Relaxed surfaces of ScOBr (R-3m)

Miller indices refer to the conventional cell with roughly a = 3.6 Å, c = 29.3 Å. A slab's termination, or an adsorbate's site, needn't be the most stable one. Unless it was free, the lattice is the bulk crystal's, which may come from another functional.

A (0001) slab (4 Br, 4 O and 4 Sc atoms), relaxed in r2SCAN+D4:
12
Lattice="3.5784 0 0 -1.7892 3.099 0 0 0 30.8925" pbc="T T F"
Br 0 0 7.45
Sc 0 2.066 9.305
O 1.789 1.033 9.813
O 0 2.066 11.417
Sc 1.789 1.033 11.924
Br 0 0 13.779
Br 0 2.066 17.113
Sc 1.789 1.033 18.968
O 0 0 19.476
O 1.789 1.033 21.08
Sc 0 0 21.587
Br 0 2.066 23.442
